Relaxed crystal structures

Ti6Mn23 (Fm-3m), relaxed in r2SCAN:
{"group": "Fm-3m", "cell": {"a": 11.857}, "sites": [["Mn", "4b", 0.5, 0.5, 0.5], ["Mn", "24d", 0, 0.25, 0.25], ["Mn", "32f", 0.3818, 0.3818, 0.3818], ["Mn", "32f", 0.1678, 0.1678, 0.1678], ["Ti", "24e", 0.1931, 0, 0]]}

Mn23Be6 (R3m), relaxed in r2SCAN:
{"group": "R3m", "cell": {"a": 12.92, "c": 7.625}, "sites": [["Mn", "3a", 0, 0, 0], ["Mn", "3a", 0, 0, 0.6501], ["Mn", "9b", 0.2139, 0.7861, 0.7966], ["Mn", "9b", 0.892, 0.108, 0.527], ["Mn", "9b", 0.1365, 0.8635, 0.5631], ["Mn", "18c", 0.6388, 0.9785, 0.9778], ["Mn", "9b", 0.0644, 0.9356, 0.325], ["Mn", "9b", 0.1215, 0.8785, 0.0667], ["Be", "18c", 0.825, 0.8209, 0.8172]]}

Mn3Si (I4mm), relaxed in r2SCAN:
{"group": "I4mm", "cell": {"a": 3.76, "c": 7.126}, "sites": [["Mn", "2a", 0, 0, 0], ["Mn", "4b", 0, 0.5, 0.2397], ["Si", "2a", 0, 0, 0.4827]]}

Mn3Si (Fm-3m), no spin, relaxed in r2SCAN:
{"group": "Fm-3m", "cell": {"a": 5.521}, "sites": [["Mn", "4a", 0, 0, 0], ["Mn", "8c", 0.25, 0.25, 0.25], ["Si", "4b", 0.5, 0.5, 0.5]]}

Mn23Si6 (Fm-3m), relaxed in r2SCAN:
{"group": "Fm-3m", "cell": {"a": 11.566}, "sites": [["Mn", "4b", 0.5, 0.5, 0.5], ["Mn", "24d", 0, 0.25, 0.25], ["Mn", "32f", 0.3723, 0.3723, 0.3723], ["Mn", "32f", 0.1281, 0.1281, 0.1281], ["Si", "24e", 0.2574, 0, 0]]}

Re6Mn23 (Fmm2), relaxed in r2SCAN:
{"group": "Fmm2", "cell": {"a": 13.065, "b": 13.097, "c": 9.139}, "sites": [["Mn", "4a", 0, 0, 0], ["Re", "8d", 0.3177, 0, 0.32], ["Re", "8c", 0, 0.3176, 0.6832], ["Re", "8d", 0.3547, 0, 0.0419], ["Mn", "8c", 0, 0.3593, 0.9635], ["Mn", "16e", 0.196, 0.1604, 0.3639], ["Mn", "16e", 0.1581, 0.1985, 0.6449], ["Mn", "8d", 0.089, 0, 0.2776], ["Mn", "8c", 0, 0.0879, 0.72], ["Mn", "16e", 0.1854, 0.0977, 0.0967], ["Mn", "16e", 0.0947, 0.183, 0.9127]]}

W6Mn23 (R-3m), relaxed in r2SCAN:
{"group": "R-3m", "cell": {"a": 8.08, "c": 20.253}, "sites": [["W", "18h", 0.118, 0.882, 0.5686], ["Mn", "3a", 0, 0, 0], ["Mn", "6c", 0, 0, 0.1181], ["Mn", "6c", 0, 0, 0.3243], ["Mn", "9d", 0.5, 0, 0.5], ["Mn", "9e", 0.5, 0, 0], ["Mn", "18h", 0.1128, 0.8872, 0.2221], ["Mn", "18h", 0.156, 0.844, 0.9598]]}

W6Mn23 (Fm-3m), no spin, relaxed in r2SCAN:
{"group": "Fm-3m", "cell": {"a": 11.055}, "sites": [["W", "24e", 0.3027, 0, 0], ["Mn", "4a", 0, 0, 0], ["Mn", "24d", 0, 0.25, 0.25], ["Mn", "32f", 0.1189, 0.1189, 0.1189], ["Mn", "32f", 0.3288, 0.3288, 0.3288]]}

Ta6Mn23 (Fm-3m), relaxed in r2SCAN:
{"group": "Fm-3m", "cell": {"a": 11.762}, "sites": [["Mn", "4b", 0.5, 0.5, 0.5], ["Mn", "24d", 0, 0.25, 0.25], ["Mn", "32f", 0.3816, 0.3816, 0.3816], ["Mn", "32f", 0.1681, 0.1681, 0.1681], ["Ta", "24e", 0.1931, 0, 0]]}

W6Mn23 (P1), relaxed in r2SCAN:
{"group": "P1", "cell": {"a": 7.969, "b": 8.01, "c": 8.012, "alpha": 109.59, "beta": 109.35, "gamma": 109.26}, "sites": [["W", "1a", 0, 0, 0], ["W", "1a", 0.002, 0.6399, 0.3597], ["W", "1a", 0.3651, 0.3643, 0.7237], ["W", "1a", 0.3811, 0.6694, 0.3579], ["W", "1a", 0.3904, 0.0079, 0.0407], ["W", "1a", 0.7169, 0.3251, 0.686], ["Mn", "1a", 0.0003, 0.1821, 0.731], ["Mn", "1a", 0.1706, 0.8012, 0.1646], ["Mn", "1a", 0.1924, 0.9984, 0.7268], ["Mn", "1a", 0.1979, 0.3562, 0.3574], ["Mn", "1a", 0.2695, 0.6022, 0.9582], ["Mn", "1a", 0.3149, 0.7021, 0.6769], ["Mn", "1a", 0.3169, 0.3206, 0.0675], ["Mn", "1a", 0.3623, 0.1712, 0.361], ["Mn", "1a", 0.3672, 0.9961, 0.5508], ["Mn", "1a", 0.6014, 0.2869, 0.9679], ["Mn", "1a", 0.6027, 0.6065, 0.6459], ["Mn", "1a", 0.6237, 0.6288, 0.166], ["Mn", "1a", 0.6251, 0.8249, 0.9921], ["Mn", "1a", 0.628, 0.006, 0.3619], ["Mn", "1a", 0.6714, 0.9964, 0.7532], ["Mn", "1a", 0.6761, 0.401, 0.3631], ["Mn", "1a", 0.8, 0.8074, 0.5305], ["Mn", "1a", 0.8127, 0.1873, 0.1728], ["Mn", "1a", 0.8217, 0.6304, 0.9879], ["Mn", "1a", 0.9889, 0.3843, 0.0374], ["Mn", "1a", 0.9968, 0.6841, 0.7483], ["Mn", "1a", 0.9972, 0.9992, 0.3588], ["Mn", "1a", 0.9996, 0.3661, 0.5446]]}
